Relaxed structures from a DFT study of a neutral Pb atom on Si's site in clean Si(001)-2×1

They can include metastable forms and reference structures, such as a clean host or a free molecule. Learned potentials proposed many of the starting structures, and made any amorphous part.

A slab (H32PbSi223), relaxed in r2SCAN+rVV10 with the first 64 atoms held:
256
Lattice="15.3748 0 0 0 15.3748 0 0 0 32.5" pbc="T T F"
H 1.133 1.922 6
H 2.711 1.922 6
H 4.977 1.922 6
H 6.554 1.922 6
H 8.82 1.922 6
H 10.398 1.922 6
H 12.664 1.922 6
H 14.242 1.922 6
H 1.133 5.766 6
H 2.711 5.766 6
H 4.977 5.766 6
H 6.554 5.766 6
H 8.82 5.766 6
H 10.398 5.766 6
H 12.664 5.766 6
H 14.242 5.766 6
H 1.133 9.609 6
H 2.711 9.609 6
H 4.977 9.609 6
H 6.554 9.609 6
H 8.82 9.609 6
H 10.398 9.609 6
H 12.664 9.609 6
H 14.242 9.609 6
H 1.133 13.453 6
H 2.711 13.453 6
H 4.977 13.453 6
H 6.554 13.453 6
H 8.82 13.453 6
H 10.398 13.453 6
H 12.664 13.453 6
H 14.242 13.453 6
Si 0 1.922 6.968
Si 3.844 1.922 6.968
Si 7.687 1.922 6.968
Si 11.531 1.922 6.968
Si 0 5.766 6.968
Si 3.844 5.766 6.968
Si 7.687 5.766 6.968
Si 11.531 5.766 6.968
Si 0 9.609 6.968
Si 3.844 9.609 6.968
Si 7.687 9.609 6.968
Si 11.531 9.609 6.968
Si 0 13.453 6.968
Si 3.844 13.453 6.968
Si 7.687 13.453 6.968
Si 11.531 13.453 6.968
Si 0 0 8.327
Si 3.844 0 8.327
Si 7.687 0 8.327
Si 11.531 0 8.327
Si 0 3.844 8.327
Si 3.844 3.844 8.327
Si 7.687 3.844 8.327
Si 11.531 3.844 8.327
Si 0 7.687 8.327
Si 3.844 7.687 8.327
Si 7.687 7.687 8.327
Si 11.531 7.687 8.327
Si 0 11.531 8.327
Si 3.844 11.531 8.327
Si 7.687 11.531 8.327
Si 11.531 11.531 8.327
Si 5.766 -0.001 9.689
Si 9.609 -0.001 9.682
Si 1.921 3.843 9.681
Si 5.765 3.843 9.689
Si 9.609 3.843 9.682
Si 13.454 3.843 9.688
Si 1.921 7.688 9.681
Si 5.766 7.688 9.689
Si 9.61 7.688 9.682
Si 13.454 7.688 9.688
Si 1.919 11.536 9.677
Si 5.766 11.532 9.689
Si 9.608 11.532 9.682
Si 13.455 11.536 9.685
Si 1.92 15.37 9.677
Si 13.455 15.37 9.685
Si 1.914 1.914 11.027
Si 9.609 1.92 11.038
Si 13.461 1.915 11.042
Si 1.92 5.766 11.036
Si 9.611 5.766 11.037
Si 1.914 9.617 11.027
Si 9.609 9.611 11.038
Si 13.461 9.616 11.042
Si 1.922 13.453 11.04
Si 9.609 13.453 11.041
Si 5.765 1.92 11.051
Si 5.764 5.766 11.051
Si 13.455 5.766 11.05
Si 5.765 9.611 11.051
Si 5.766 13.453 11.054
Si 13.453 13.453 11.054
Si 0.009 1.918 12.404
Si 3.823 1.908 12.387
Si 7.696 1.922 12.407
Si 11.535 1.909 12.388
Si 0.009 5.766 12.407
Si 3.833 5.766 12.403
Si 7.695 5.766 12.402
Si 11.526 5.766 12.402
Si 0.009 9.611 12.404
Si 3.823 9.625 12.387
Si 7.696 9.609 12.407
Si 11.535 9.624 12.388
Si 0.009 13.453 12.407
Si 3.836 13.453 12.408
Si 7.695 13.453 12.409
Si 11.522 13.453 12.408
Si 3.816 3.824 13.739
Si 11.541 3.825 13.74
Si 3.807 7.709 13.738
Si 11.533 7.707 13.739
Si 0.009 -0.001 13.769
Si 3.826 0 13.767
Si 7.696 0.001 13.771
Si 11.515 0 13.767
Si 0.018 3.841 13.765
Si 7.705 3.847 13.765
Si 0.01 7.69 13.766
Si 7.697 7.684 13.766
Si 0.018 11.532 13.767
Si 3.835 11.532 13.769
Si 7.704 11.53 13.77
Si 11.524 11.532 13.768
Si 5.759 0.001 15.104
Si 13.448 -0.001 15.102
Si 5.744 3.818 15.063
Si 9.642 3.819 15.119
Si 13.462 3.841 15.099
Si 5.732 7.716 15.063
Si 9.633 7.712 15.119
Si 13.45 7.69 15.099
Si 5.771 11.53 15.106
Si 13.46 11.532 15.102
Si 9.605 0.001 15.157
Si 1.926 3.842 15.154
Si 1.917 7.688 15.155
Si 1.926 11.532 15.157
Si 9.614 11.53 15.157
Si 1.917 15.373 15.157
Si 5.59 5.767 16.324
Si 9.779 5.766 16.409
Si 13.48 5.766 16.449
Si 1.921 1.921 16.528
Si 5.76 1.923 16.456
Si 9.611 1.923 16.532
Si 13.455 1.921 16.451
Si 1.902 5.764 16.531
Si 1.921 9.609 16.528
Si 5.763 9.608 16.459
Si 9.612 9.608 16.532
Si 13.455 9.61 16.451
Si 1.922 13.452 16.531
Si 5.766 13.453 16.456
Si 9.61 13.453 16.53
Si 13.453 13.453 16.454
Si 11.573 1.918 17.849
Si 11.574 9.614 17.85
Si 3.88 1.918 17.854
Si 7.645 1.878 17.855
Si 15.335 1.92 17.851
Si 3.843 5.765 17.854
Pb 7.643 5.772 17.864
Si 11.619 5.764 17.851
Si 15.337 5.765 17.856
Si 3.88 9.613 17.855
Si 15.336 9.609 17.851
Si 7.648 9.654 17.86
Si 3.884 13.452 17.855
Si 7.649 13.455 17.857
Si 11.57 13.451 17.853
Si 15.335 13.452 17.854
Si 11.613 -0.001 19.212
Si 15.341 0 19.216
Si 3.881 3.838 19.216
Si 11.563 3.838 19.21
Si 15.29 3.839 19.214
Si 3.934 7.692 19.213
Si 11.618 7.693 19.207
Si 15.344 7.689 19.216
Si 3.877 11.533 19.219
Si 11.562 11.531 19.217
Si 15.29 11.528 19.213
Si 7.602 11.555 19.221
Si 3.927 15.373 19.216
Si 7.652 15.355 19.222
Si 7.595 3.666 19.348
Si 7.659 7.871 19.361
Si 1.953 0.001 20.454
Si 9.643 0.007 20.457
Si 1.893 3.841 20.452
Si 9.601 3.817 20.491
Si 1.959 7.692 20.452
Si 9.678 7.727 20.502
Si 1.888 11.532 20.454
Si 9.579 11.536 20.461
Si 13.48 -0.001 20.689
Si 5.705 3.808 20.744
Si 13.419 3.837 20.69
Si 5.768 7.721 20.743
Si 13.482 7.688 20.69
Si 5.731 11.533 20.702
Si 13.421 11.527 20.69
Si 5.791 15.372 20.701
Si 1.926 1.921 21.793
Si 9.639 1.909 21.828
Si 1.925 5.767 21.781
Si 9.606 5.769 21.786
Si 1.927 9.612 21.792
Si 9.638 9.641 21.84
Si 1.915 13.454 21.789
Si 9.606 13.461 21.786
Si 5.745 1.896 22.142
Si 13.449 1.916 22.1
Si 5.768 5.763 22.106
Si 13.45 5.763 22.09
Si 5.744 9.632 22.14
Si 13.455 9.607 22.101
Si 5.758 13.453 22.108
Si 13.444 13.45 22.089
Si 0.11 2.027 23.331
Si 0.111 5.659 23.324
Si 7.805 5.661 23.339
Si 3.728 5.864 23.336
Si 11.416 5.857 23.33
Si 0.113 9.717 23.334
Si 0.098 13.345 23.328
Si 7.8 13.345 23.338
Si 11.412 13.545 23.328
Si 3.717 13.554 23.345
Si 3.715 1.79 23.372
Si 11.439 1.786 23.377
Si 7.802 2.018 23.352
Si 3.717 9.515 23.369
Si 11.45 9.501 23.389
Si 7.796 9.728 23.36
Si 2.842 3.834 24.079
Si 10.548 3.822 24.083
Si 0.996 7.686 24.068
Si 8.68 7.695 24.079
Si 2.818 11.535 24.095
Si 10.547 11.518 24.098
Si 0.978 15.368 24.078
Si 8.69 15.366 24.09
Si 0.619 3.846 24.785
Si 8.324 3.843 24.795
Si 3.211 7.677 24.8
Si 10.9 7.664 24.8
Si 0.593 11.536 24.798
Si 8.316 11.542 24.818
Si 10.912 15.338 24.823
Si 3.189 15.354 24.819

A slab (H32PbSi223), relaxed in r2SCAN+rVV10 with the first 64 atoms held:
256
Lattice="15.3748 0 0 0 15.3748 0 0 0 32.5" pbc="T T F"
H 1.133 1.922 6
H 2.711 1.922 6
H 4.977 1.922 6
H 6.554 1.922 6
H 8.82 1.922 6
H 10.398 1.922 6
H 12.664 1.922 6
H 14.242 1.922 6
H 1.133 5.766 6
H 2.711 5.766 6
H 4.977 5.766 6
H 6.554 5.766 6
H 8.82 5.766 6
H 10.398 5.766 6
H 12.664 5.766 6
H 14.242 5.766 6
H 1.133 9.609 6
H 2.711 9.609 6
H 4.977 9.609 6
H 6.554 9.609 6
H 8.82 9.609 6
H 10.398 9.609 6
H 12.664 9.609 6
H 14.242 9.609 6
H 1.133 13.453 6
H 2.711 13.453 6
H 4.977 13.453 6
H 6.554 13.453 6
H 8.82 13.453 6
H 10.398 13.453 6
H 12.664 13.453 6
H 14.242 13.453 6
Si 0 1.922 6.968
Si 3.844 1.922 6.968
Si 7.687 1.922 6.968
Si 11.531 1.922 6.968
Si 0 5.766 6.968
Si 3.844 5.766 6.968
Si 7.687 5.766 6.968
Si 11.531 5.766 6.968
Si 0 9.609 6.968
Si 3.844 9.609 6.968
Si 7.687 9.609 6.968
Si 11.531 9.609 6.968
Si 0 13.453 6.968
Si 3.844 13.453 6.968
Si 7.687 13.453 6.968
Si 11.531 13.453 6.968
Si 0 0 8.327
Si 3.844 0 8.327
Si 7.687 0 8.327
Si 11.531 0 8.327
Si 0 3.844 8.327
Si 3.844 3.844 8.327
Si 7.687 3.844 8.327
Si 11.531 3.844 8.327
Si 0 7.687 8.327
Si 3.844 7.687 8.327
Si 7.687 7.687 8.327
Si 11.531 7.687 8.327
Si 0 11.531 8.327
Si 3.844 11.531 8.327
Si 7.687 11.531 8.327
Si 11.531 11.531 8.327
Si 5.766 -0.001 9.689
Si 9.608 -0.001 9.682
Si 1.921 3.843 9.681
Si 5.766 3.843 9.689
Si 9.61 3.843 9.682
Si 13.454 3.843 9.688
Si 1.921 7.688 9.681
Si 5.765 7.688 9.689
Si 9.609 7.688 9.682
Si 13.454 7.688 9.688
Si 1.92 11.536 9.677
Si 5.766 11.532 9.689
Si 9.609 11.532 9.682
Si 13.455 11.536 9.685
Si 1.919 15.37 9.677
Si 13.455 15.37 9.685
Si 1.914 1.914 11.027
Si 9.609 1.92 11.037
Si 13.461 1.915 11.042
Si 1.92 5.765 11.036
Si 9.611 5.766 11.037
Si 1.914 9.617 11.027
Si 9.609 9.611 11.037
Si 13.461 9.616 11.042
Si 1.922 13.453 11.04
Si 9.609 13.453 11.041
Si 5.765 1.92 11.052
Si 5.764 5.765 11.051
Si 13.455 5.766 11.05
Si 5.765 9.611 11.052
Si 5.766 13.453 11.054
Si 13.453 13.453 11.054
Si 0.009 1.919 12.404
Si 3.823 1.907 12.387
Si 7.696 1.922 12.407
Si 11.535 1.908 12.388
Si 0.009 5.765 12.407
Si 3.833 5.766 12.403
Si 7.695 5.765 12.402
Si 11.526 5.766 12.402
Si 0.009 9.612 12.404
Si 3.823 9.624 12.387
Si 7.696 9.609 12.407
Si 11.534 9.623 12.388
Si 0.009 13.453 12.407
Si 3.836 13.454 12.408
Si 7.695 13.453 12.409
Si 11.522 13.454 12.408
Si 3.807 3.823 13.738
Si 11.533 3.825 13.739
Si 3.816 7.708 13.739
Si 11.542 7.707 13.74
Si 0.018 -0.001 13.767
Si 3.835 0 13.769
Si 7.704 0.001 13.769
Si 11.524 0 13.768
Si 0.01 3.841 13.766
Si 7.697 3.847 13.766
Si 0.018 7.69 13.765
Si 7.705 7.683 13.764
Si 0.009 11.532 13.768
Si 3.826 11.532 13.767
Si 7.695 11.53 13.77
Si 11.515 11.532 13.767
Si 5.771 0.001 15.105
Si 13.46 -0.001 15.102
Si 5.733 3.815 15.063
Si 9.633 3.819 15.119
Si 13.45 3.841 15.099
Si 5.744 7.714 15.063
Si 9.642 7.711 15.119
Si 13.462 7.69 15.099
Si 5.759 11.53 15.104
Si 13.448 11.533 15.102
Si 1.927 0 15.156
Si 9.614 0.001 15.157
Si 1.917 3.843 15.155
Si 1.926 7.689 15.154
Si 1.917 11.533 15.157
Si 9.605 11.53 15.157
Si 5.589 5.764 16.324
Si 9.779 5.765 16.409
Si 13.48 5.765 16.449
Si 1.921 1.922 16.528
Si 5.763 1.923 16.459
Si 9.611 1.923 16.532
Si 13.455 1.921 16.45
Si 1.902 5.767 16.531
Si 1.92 9.61 16.528
Si 5.76 9.608 16.455
Si 9.611 9.608 16.531
Si 13.455 9.61 16.45
Si 1.922 13.454 16.531
Si 5.766 13.453 16.456
Si 9.609 13.453 16.53
Si 13.453 13.453 16.454
Si 11.573 1.916 17.849
Si 11.573 9.612 17.849
Si 3.88 1.918 17.855
Si 7.648 1.878 17.859
Si 15.336 1.924 17.851
Si 3.843 5.766 17.854
Pb 7.643 5.76 17.865
Si 11.619 5.766 17.85
Si 15.337 5.767 17.856
Si 3.88 9.613 17.854
Si 15.335 9.612 17.851
Si 7.645 9.654 17.855
Si 3.884 13.454 17.855
Si 7.649 13.451 17.857
Si 11.57 13.453 17.853
Si 15.335 13.454 17.854
Si 3.876 -0.001 19.219
Si 11.562 -0.001 19.216
Si 15.289 0.003 19.213
Si 3.934 3.839 19.213
Si 11.617 3.837 19.206
Si 15.344 3.843 19.216
Si 3.88 7.694 19.216
Si 11.562 7.692 19.209
Si 15.29 7.692 19.214
Si 3.927 11.533 19.216
Si 11.613 11.531 19.211
Si 15.341 11.532 19.215
Si 7.653 11.551 19.222
Si 7.601 15.351 19.221
Si 7.595 7.866 19.348
Si 7.659 3.661 19.36
Si 1.888 0.001 20.454
Si 1.959 3.842 20.453
Si 9.678 3.802 20.502
Si 1.892 7.692 20.453
Si 9.6 7.712 20.491
Si 1.953 11.532 20.454
Si 9.643 11.521 20.457
Si 9.578 15.368 20.46
Si 13.42 0.004 20.69
Si 5.767 3.812 20.743
Si 13.482 3.844 20.689
Si 5.704 7.723 20.744
Si 13.418 7.693 20.69
Si 5.79 11.534 20.701
Si 13.48 11.533 20.688
Si 5.73 15.373 20.702
Si 1.926 1.921 21.793
Si 9.637 1.888 21.84
Si 1.926 5.767 21.782
Si 9.607 5.759 21.786
Si 1.926 9.613 21.793
Si 9.638 9.62 21.829
Si 9.607 13.442 21.786
Si 1.916 13.454 21.788
Si 5.743 1.9 22.14
Si 13.454 1.924 22.1
Si 5.768 5.768 22.106
Si 13.45 5.768 22.089
Si 5.744 9.635 22.143
Si 13.448 9.615 22.1
Si 5.758 13.453 22.107
Si 13.444 13.456 22.088
Si 0.112 1.812 23.334
Si 3.729 5.669 23.339
Si 11.417 5.675 23.329
Si 0.111 5.869 23.323
Si 7.805 5.87 23.338
Si 0.109 9.501 23.33
Si 3.718 13.354 23.345
Si 11.412 13.363 23.327
Si 0.098 13.558 23.327
Si 7.8 13.56 23.338
Si 7.795 1.803 23.359
Si 3.716 2.018 23.369
Si 11.45 2.033 23.389
Si 7.801 9.512 23.352
Si 3.713 9.742 23.372
Si 11.439 9.749 23.378
Si 10.546 0.017 24.097
Si 0.994 3.842 24.069
Si 8.68 3.836 24.078
Si 2.842 7.698 24.082
Si 10.548 7.712 24.083
Si 0.977 11.534 24.079
Si 8.691 11.539 24.089
Si 2.817 15.372 24.093
Si 3.209 3.855 24.801
Si 10.9 3.869 24.801
Si 0.616 7.683 24.784
Si 8.323 7.687 24.794
Si 3.189 11.553 24.82
Si 10.913 11.571 24.824
Si 0.593 15.367 24.796
Si 8.314 15.364 24.817

A slab (H32PbSi223), relaxed in r2SCAN+rVV10 with the first 64 atoms held:
256
Lattice="15.3748 0 0 0 15.3748 0 0 0 32.5" pbc="T T F"
H 1.133 1.922 6
H 2.711 1.922 6
H 4.977 1.922 6
H 6.554 1.922 6
H 8.82 1.922 6
H 10.398 1.922 6
H 12.664 1.922 6
H 14.242 1.922 6
H 1.133 5.766 6
H 2.711 5.766 6
H 4.977 5.766 6
H 6.554 5.766 6
H 8.82 5.766 6
H 10.398 5.766 6
H 12.664 5.766 6
H 14.242 5.766 6
H 1.133 9.609 6
H 2.711 9.609 6
H 4.977 9.609 6
H 6.554 9.609 6
H 8.82 9.609 6
H 10.398 9.609 6
H 12.664 9.609 6
H 14.242 9.609 6
H 1.133 13.453 6
H 2.711 13.453 6
H 4.977 13.453 6
H 6.554 13.453 6
H 8.82 13.453 6
H 10.398 13.453 6
H 12.664 13.453 6
H 14.242 13.453 6
Si 0 1.922 6.968
Si 3.844 1.922 6.968
Si 7.687 1.922 6.968
Si 11.531 1.922 6.968
Si 0 5.766 6.968
Si 3.844 5.766 6.968
Si 7.687 5.766 6.968
Si 11.531 5.766 6.968
Si 0 9.609 6.968
Si 3.844 9.609 6.968
Si 7.687 9.609 6.968
Si 11.531 9.609 6.968
Si 0 13.453 6.968
Si 3.844 13.453 6.968
Si 7.687 13.453 6.968
Si 11.531 13.453 6.968
Si 0 0 8.327
Si 3.844 0 8.327
Si 7.687 0 8.327
Si 11.531 0 8.327
Si 0 3.844 8.327
Si 3.844 3.844 8.327
Si 7.687 3.844 8.327
Si 11.531 3.844 8.327
Si 0 7.687 8.327
Si 3.844 7.687 8.327
Si 7.687 7.687 8.327
Si 11.531 7.687 8.327
Si 0 11.531 8.327
Si 3.844 11.531 8.327
Si 7.687 11.531 8.327
Si 11.531 11.531 8.327
Si 1.922 0 9.684
Si 5.765 0 9.691
Si 9.611 0 9.684
Si 13.453 0 9.691
Si 1.922 3.844 9.685
Si 5.755 3.828 9.676
Si 9.619 3.827 9.669
Si 13.452 3.845 9.693
Si 1.923 7.687 9.686
Si 5.768 7.687 9.691
Si 9.607 7.687 9.684
Si 13.453 7.687 9.693
Si 1.922 11.531 9.685
Si 5.755 11.547 9.676
Si 9.619 11.547 9.669
Si 13.452 11.53 9.693
Si 1.921 1.922 11.042
Si 9.61 1.918 11.045
Si 5.742 5.742 11.026
Si 9.633 5.742 11.012
Si 1.922 5.765 11.045
Si 1.922 9.609 11.045
Si 5.742 9.633 11.026
Si 9.633 9.633 11.012
Si 1.921 13.453 11.042
Si 9.61 13.457 11.045
Si 5.765 1.918 11.059
Si 13.454 1.922 11.056
Si 13.452 5.766 11.06
Si 13.452 9.609 11.059
Si 5.765 13.457 11.059
Si 13.454 13.453 11.056
Si 7.695 5.598 12.296
Si 7.695 9.776 12.296
Si 0.008 1.921 12.412
Si 3.834 1.921 12.412
Si 7.695 1.897 12.416
Si 11.525 1.921 12.412
Si 0.008 5.766 12.415
Si 3.834 5.762 12.417
Si 11.523 5.763 12.418
Si 0.008 9.608 12.415
Si 3.834 9.613 12.417
Si 11.523 9.613 12.418
Si 0.008 13.453 12.412
Si 3.834 13.455 12.412
Si 7.696 13.478 12.416
Si 11.524 13.455 12.412
Si 0.009 0 13.775
Si 3.826 0 13.775
Si 7.696 0 13.783
Si 11.516 0 13.775
Si 0.017 3.843 13.774
Si 3.831 3.84 13.776
Si 7.705 3.799 13.776
Si 11.527 3.84 13.776
Si 0.009 7.687 13.778
Si 3.779 7.688 13.778
Pb 7.7 7.687 13.794
Si 11.559 7.688 13.781
Si 0.017 11.531 13.774
Si 3.831 11.535 13.776
Si 11.527 11.535 13.776
Si 7.705 11.575 13.776
Si 5.757 0 15.113
Si 13.448 0 15.11
Si 5.767 3.845 15.109
Si 13.462 3.843 15.112
Si 13.471 7.687 15.116
Si 5.767 11.53 15.109
Si 13.461 11.532 15.112
Si 1.917 0 15.164
Si 9.608 0 15.166
Si 1.924 3.843 15.166
Si 9.62 3.845 15.163
Si 1.893 7.688 15.17
Si 5.58 7.688 15.245
Si 1.924 11.532 15.166
Si 9.62 11.53 15.163
Si 9.786 7.687 15.303
Si 1.921 1.921 16.538
Si 5.763 1.924 16.463
Si 9.613 1.923 16.539
Si 13.455 1.921 16.462
Si 5.735 5.738 16.504
Si 1.92 5.762 16.543
Si 13.456 5.762 16.466
Si 1.92 9.613 16.543
Si 5.735 9.637 16.505
Si 13.456 9.613 16.466
Si 1.921 13.454 16.538
Si 5.763 13.451 16.463
Si 9.612 13.451 16.539
Si 13.454 13.454 16.462
Si 9.643 5.737 16.583
Si 9.643 9.638 16.583
Si 3.88 1.922 17.865
Si 7.649 1.923 17.858
Si 11.575 1.921 17.864
Si 15.336 1.921 17.863
Si 3.863 5.742 17.896
Si 11.595 5.741 17.896
Si 7.65 5.769 17.865
Si 15.336 5.763 17.866
Si 3.862 9.633 17.896
Si 7.65 9.606 17.865
Si 11.595 9.632 17.896
Si 15.336 9.613 17.866
Si 3.88 13.452 17.865
Si 7.648 13.453 17.858
Si 11.574 13.452 17.864
Si 15.335 13.455 17.863
Si 3.927 0 19.222
Si 7.655 0 19.22
Si 11.618 -0.001 19.222
Si 15.343 0 19.226
Si 3.862 3.827 19.25
Si 7.604 3.843 19.22
Si 11.58 3.826 19.249
Si 15.29 3.84 19.226
Si 3.925 7.687 19.226
Si 7.656 7.687 19.228
Si 11.623 7.687 19.227
Si 15.342 7.688 19.224
Si 3.862 11.548 19.25
Si 7.604 11.532 19.22
Si 11.58 11.548 19.249
Si 15.289 11.536 19.226
Si 1.954 0.002 20.465
Si 9.643 -0.001 20.458
Si 1.878 3.835 20.479
Si 9.578 3.839 20.462
Si 1.952 7.689 20.465
Si 9.646 7.686 20.461
Si 1.877 11.544 20.48
Si 9.578 11.533 20.462
Si 5.797 0 20.698
Si 13.486 0 20.704
Si 5.737 3.84 20.702
Si 13.434 3.833 20.718
Si 5.795 7.687 20.701
Si 13.488 7.688 20.705
Si 5.737 11.534 20.702
Si 13.434 11.541 20.719
Si 1.916 1.916 21.81
Si 9.609 1.918 21.796
Si 1.919 5.767 21.8
Si 9.611 5.763 21.794
Si 1.919 9.612 21.799
Si 9.611 9.609 21.793
Si 1.915 13.463 21.812
Si 9.609 13.454 21.796
Si 5.768 1.92 22.105
Si 13.46 1.914 22.118
Si 5.767 5.764 22.103
Si 13.457 5.765 22.11
Si 5.766 9.61 22.102
Si 13.457 9.61 22.109
Si 5.768 13.455 22.105
Si 13.46 13.46 22.119
Si 3.737 1.813 23.347
Si 11.42 1.814 23.344
Si 7.8 2.027 23.345
Si 7.8 5.657 23.34
Si 3.734 5.871 23.341
Si 11.421 5.874 23.343
Si 3.734 9.504 23.341
Si 11.42 9.504 23.341
Si 7.8 9.716 23.34
Si 7.799 13.348 23.343
Si 3.736 13.563 23.347
Si 11.42 13.564 23.345
Si 0.113 2.018 23.363
Si 0.113 5.657 23.351
Si 0.113 9.713 23.351
Si 0.111 13.352 23.367
Si 8.682 0 24.083
Si 2.852 3.841 24.08
Si 10.54 3.845 24.079
Si 0.998 7.685 24.085
Si 8.681 7.687 24.077
Si 2.853 11.533 24.081
Si 10.538 11.534 24.077
Si 1.004 15.372 24.106
Si 3.233 0 24.814
Si 10.902 0.001 24.805
Si 0.633 3.842 24.808
Si 8.319 3.844 24.799
Si 3.221 7.687 24.799
Si 10.902 7.689 24.799
Si 0.634 11.528 24.809
Si 8.318 11.531 24.798
